Relaxed structures: Pnnm FeP2(010) on P21/m V2O5(001)

5 cells of FeP2(010) on 3 of V2O5(001), with [102] along [1-10]; the film is strained by +4.4% and −4.4% in the plane and +0.1% along its normal. The learned potential PET-MAD placed the film on the substrate, for up to three pairs of terminations. DFT then relaxed up to 6 Å on each side of the interface, with the rest of the substrate held and the rest of the film rigid, and the same atoms of each slab alone.

The interface (40 Fe, 90 O, 80 P and 36 V atoms), relaxed in r2SCAN+rVV10:
246
Lattice="3.549 6.2482 0 -7.0981 6.2482 0 0 0 57.6" pbc="T T F"
O -0.884 1.88 7.126
O -4.433 8.128 7.126
O -0.884 8.128 7.126
O -4.438 5.883 8.508
O -0.889 5.883 8.508
O 2.66 5.883 8.508
V -0.886 1.484 8.63
V -4.435 7.732 8.63
V -0.886 7.732 8.63
O -6.213 7.757 9.242
O -2.664 7.757 9.242
O 0.885 7.757 9.242
O -0.89 3.382 9.372
O -4.439 9.631 9.372
O -0.889 9.631 9.372
V -4.439 4.907 9.928
V -0.89 4.907 9.928
V 2.659 4.907 9.928
O -2.664 5.21 10.389
O 0.885 5.21 10.389
O -2.664 11.458 10.389
O -0.89 0.82 10.87
O -4.44 7.068 10.87
O -0.89 7.068 10.87
V -6.214 7.382 11.316
V -2.665 7.382 11.316
V 0.884 7.382 11.316
O -2.664 2.663 11.845
O 0.885 2.663 11.845
O -2.664 8.911 11.845
O -4.439 4.529 12.017
O -0.89 4.529 12.017
O -4.439 10.777 12.017
V -2.665 4.567 12.621
V 0.884 4.567 12.621
V -2.665 10.815 12.621
O -6.211 6.4 12.747
O -2.662 6.4 12.747
O 0.887 6.4 12.747
O -0.887 1.953 14.118
O -2.662 4.147 14.128
O 0.887 4.147 14.128
O -4.436 8.201 14.118
O -0.887 8.201 14.118
O -2.662 10.395 14.128
O -4.436 5.948 15.499
O -0.887 5.948 15.499
O 2.662 5.948 15.499
V -0.887 1.554 15.643
V -4.436 7.802 15.643
V -0.887 7.802 15.643
O -6.211 7.808 16.243
O -2.662 7.808 16.243
O 0.887 7.808 16.243
O -0.887 3.425 16.397
O -4.436 9.673 16.397
O -0.887 9.673 16.397
V -4.436 4.974 16.928
V -0.887 4.974 16.928
V 2.662 4.974 16.928
O -2.662 5.287 17.399
O 0.887 5.287 17.399
O -2.662 11.535 17.399
O -0.887 0.85 17.843
O -4.436 7.098 17.843
O -0.887 7.098 17.843
V -6.211 7.411 18.314
V -2.662 7.411 18.314
V 0.887 7.411 18.314
O -2.662 2.712 18.845
O 0.887 2.712 18.845
O -2.662 8.96 18.845
O -4.436 4.577 18.999
O -0.887 4.577 18.999
O -4.436 10.826 18.999
V -2.662 4.583 19.599
V 0.887 4.583 19.599
V -2.662 10.831 19.599
O -6.211 6.437 19.743
O -2.662 6.437 19.743
O 0.887 6.437 19.743
O -0.887 1.99 21.114
O -2.662 4.184 21.124
O 0.887 4.184 21.124
O -4.436 8.238 21.114
O -0.887 8.238 21.114
O -2.662 10.432 21.124
O 2.641 5.965 22.431
V -0.896 1.7 22.642
O -4.492 5.995 22.563
O -0.804 6.007 22.577
V -4.427 7.904 22.634
V -0.884 7.906 22.637
O 0.87 1.581 23.214
O -2.644 7.834 23.246
O 0.895 7.858 23.281
O -0.894 3.483 23.384
O -4.429 9.723 23.37
O -0.875 9.722 23.397
V 2.665 5.066 23.806
V -4.412 5.018 23.941
V -0.907 5.027 23.95
O -2.657 5.336 24.378
O 0.957 5.206 24.533
O -2.723 11.478 24.529
O -0.891 0.84 24.843
O -4.435 7.169 24.869
O -0.873 7.153 24.931
V -6.206 7.515 25.206
V -2.652 7.53 25.298
V 0.897 7.505 25.297
O 0.886 2.798 25.74
O -2.648 9.039 25.921
O -2.625 2.724 25.972
O -4.377 4.658 25.975
O -0.948 4.679 25.975
V 0.892 4.672 26.449
V -2.651 11.016 26.486
V -2.651 4.724 26.622
O -4.413 10.816 26.566
O -6.218 6.534 26.693
O 0.905 6.402 26.757
O -2.684 6.526 26.76
O 0.397 3.837 28.08
O -2.626 4.36 28.224
O -2.194 10.835 28.273
P -5.708 7.508 29.44
P -0.785 8.6 29.389
P -0.042 6.336 29.493
P 0.702 3.8 29.601
P -5.102 4.95 29.642
Fe -3.146 4.143 30.142
Fe -3.865 6.676 30.295
Fe -4.537 9.15 30.332
Fe 1.843 5.455 30.352
Fe 1.181 7.925 30.38
P -0.342 0.86 30.912
P -1.094 3.38 30.88
P -1.795 5.826 30.868
P -2.473 8.323 30.903
P -3.26 10.836 30.977
P -3.925 3.951 32.24
P 1.039 5.244 32.312
P -4.636 6.473 32.291
P 0.341 7.728 32.319
P -5.346 8.969 32.307
Fe 0.485 1.061 33.017
Fe -0.218 3.569 32.98
Fe -0.952 6.053 33.007
Fe -1.651 8.556 33.003
Fe -2.354 11.056 33.003
P -1.494 1.899 33.747
P -2.223 4.388 33.714
P 2.759 5.65 33.748
P -2.923 6.891 33.733
P -3.627 9.388 33.744
P 0.612 3.77 35.077
P -5.067 5.019 35.077
P -0.098 6.269 35.077
P -5.777 7.519 35.077
P -0.808 8.768 35.077
Fe -3.073 4.183 35.806
Fe 1.895 5.432 35.806
Fe -3.783 6.682 35.806
Fe 1.185 7.931 35.806
Fe -4.493 9.181 35.806
P -0.368 0.854 36.532
P -1.078 3.354 36.532
P -1.787 5.853 36.532
P -2.497 8.352 36.532
P -3.207 10.851 36.532
P -3.919 3.98 37.888
P 1.05 5.23 37.888
P -4.629 6.479 37.888
P 0.34 7.729 37.888
P -5.339 8.979 37.888
Fe 0.478 1.063 38.619
Fe -0.232 3.562 38.619
Fe -0.942 6.061 38.619
Fe -1.652 8.561 38.619
Fe -2.361 11.06 38.619
P -1.517 1.893 39.346
P -2.227 4.393 39.346
P 2.741 5.642 39.346
P -2.937 6.892 39.346
P -3.647 9.391 39.346
P 0.612 3.77 40.706
P -5.067 5.019 40.706
P -0.098 6.269 40.706
P -5.777 7.519 40.706
P -0.808 8.768 40.706
Fe -3.073 4.183 41.435
Fe 1.895 5.432 41.435
Fe -3.783 6.682 41.435
Fe 1.185 7.931 41.435
Fe -4.493 9.181 41.435
P -0.368 0.854 42.161
P -1.078 3.354 42.161
P -1.787 5.853 42.161
P -2.497 8.352 42.161
P -3.207 10.851 42.161
P -3.919 3.98 43.517
P 1.05 5.23 43.517
P -4.629 6.479 43.517
P 0.34 7.729 43.517
P -5.339 8.979 43.517
Fe 0.478 1.063 44.248
Fe -0.232 3.562 44.248
Fe -0.942 6.061 44.248
Fe -1.652 8.561 44.248
Fe -2.361 11.06 44.248
P -1.517 1.893 44.975
P -2.227 4.393 44.975
P 2.741 5.642 44.975
P -2.937 6.892 44.975
P -3.647 9.391 44.975
P 0.632 3.776 46.315
P -5.046 5.026 46.315
P -0.078 6.276 46.315
P -5.756 7.525 46.315
P -0.788 8.775 46.315
Fe -3.074 4.187 47.044
Fe 1.895 5.436 47.044
Fe -3.784 6.686 47.044
Fe 1.185 7.936 47.044
Fe -4.494 9.185 47.044
P -0.374 0.861 47.729
P -1.084 3.36 47.729
P -1.794 5.86 47.729
P -2.503 8.359 47.729
P -3.213 10.858 47.729
P -3.974 3.957 49.133
P 0.994 5.206 49.133
P -4.684 6.456 49.133
P 0.285 7.706 49.133
P -5.394 8.955 49.133
Fe 0.397 1.025 49.718
Fe -0.313 3.524 49.718
Fe -1.023 6.023 49.718
Fe -1.732 8.523 49.718
Fe -2.442 11.022 49.718
P -1.512 1.854 50.528
P -2.222 4.354 50.528
P 2.747 5.603 50.528
P -2.932 6.853 50.528
P -3.642 9.352 50.528

The strained slab of Pnnm FeP2(010) alone (40 Fe and 80 P atoms), relaxed in r2SCAN+rVV10:
120
Lattice="3.549 6.2482 0 -7.0981 6.2482 0 0 0 34.56" pbc="T T F"
P 0.687 3.725 6.679
P -4.991 4.975 6.678
P -0.023 6.226 6.678
P -5.702 7.475 6.679
P -0.733 8.724 6.68
Fe -3.1 4.154 7.589
Fe 1.868 5.403 7.589
Fe -3.81 6.652 7.588
Fe 1.159 7.903 7.589
Fe -4.519 9.153 7.589
P -0.325 0.833 8.145
P -1.034 3.332 8.145
P -1.744 5.832 8.146
P -2.454 8.33 8.145
P -3.163 10.831 8.146
P -3.908 3.961 9.546
P 1.061 5.211 9.546
P -4.618 6.461 9.546
P 0.351 7.71 9.546
P -5.327 8.96 9.546
Fe 0.503 1.046 10.264
Fe -0.207 3.545 10.264
Fe -0.917 6.044 10.264
Fe -1.627 8.544 10.264
Fe -2.337 11.043 10.264
P -1.481 1.88 10.988
P -2.191 4.379 10.988
P 2.777 5.629 10.988
P -2.901 6.879 10.988
P -3.611 9.378 10.988
P 0.632 3.755 12.334
P -5.047 5.005 12.334
P -0.078 6.255 12.334
P -5.757 7.504 12.334
P -0.788 8.754 12.334
Fe -3.053 4.168 13.063
Fe 1.915 5.418 13.063
Fe -3.763 6.667 13.063
Fe 1.205 7.917 13.063
Fe -4.473 9.167 13.063
P -0.348 0.84 13.79
P -1.058 3.339 13.79
P -1.767 5.838 13.79
P -2.477 8.338 13.79
P -3.187 10.837 13.79
P -3.899 3.966 15.145
P 1.07 5.215 15.145
P -4.609 6.465 15.145
P 0.36 7.715 15.145
P -5.319 8.964 15.145
Fe 0.498 1.048 15.876
Fe -0.212 3.548 15.876
Fe -0.922 6.047 15.876
Fe -1.632 8.546 15.876
Fe -2.341 11.046 15.876
P -1.497 1.879 16.603
P -2.207 4.378 16.603
P 2.761 5.628 16.603
P -2.917 6.877 16.603
P -3.627 9.377 16.603
P 0.632 3.755 17.963
P -5.047 5.005 17.963
P -0.078 6.255 17.963
P -5.757 7.504 17.963
P -0.788 8.754 17.963
Fe -3.053 4.168 18.692
Fe 1.915 5.418 18.692
Fe -3.763 6.667 18.692
Fe 1.205 7.917 18.692
Fe -4.473 9.167 18.692
P -0.348 0.84 19.419
P -1.058 3.339 19.419
P -1.767 5.838 19.419
P -2.477 8.338 19.419
P -3.187 10.837 19.419
P -3.899 3.966 20.774
P 1.07 5.215 20.774
P -4.609 6.465 20.774
P 0.36 7.715 20.774
P -5.319 8.964 20.774
Fe 0.498 1.048 21.505
Fe -0.212 3.548 21.505
Fe -0.922 6.047 21.505
Fe -1.632 8.546 21.505
Fe -2.341 11.046 21.505
P -1.497 1.879 22.232
P -2.207 4.378 22.232
P 2.761 5.628 22.232
P -2.917 6.877 22.232
P -3.627 9.377 22.232
P 0.652 3.762 23.573
P -5.027 5.012 23.573
P -0.058 6.261 23.573
P -5.736 7.511 23.573
P -0.768 8.761 23.573
Fe -3.054 4.172 24.301
Fe 1.915 5.422 24.301
Fe -3.764 6.672 24.301
Fe 1.205 7.921 24.301
Fe -4.474 9.171 24.301
P -0.354 0.847 24.986
P -1.064 3.346 24.986
P -1.774 5.845 24.986
P -2.483 8.345 24.986
P -3.193 10.844 24.986
P -3.954 3.942 26.39
P 1.014 5.192 26.39
P -4.664 6.441 26.39
P 0.305 7.691 26.39
P -5.374 8.941 26.39
Fe 0.417 1.01 26.975
Fe -0.293 3.51 26.975
Fe -1.003 6.009 26.975
Fe -1.712 8.508 26.975
Fe -2.422 11.008 26.975
P -1.492 1.84 27.785
P -2.202 4.339 27.785
P 2.767 5.589 27.785
P -2.912 6.838 27.785
P -3.622 9.338 27.785
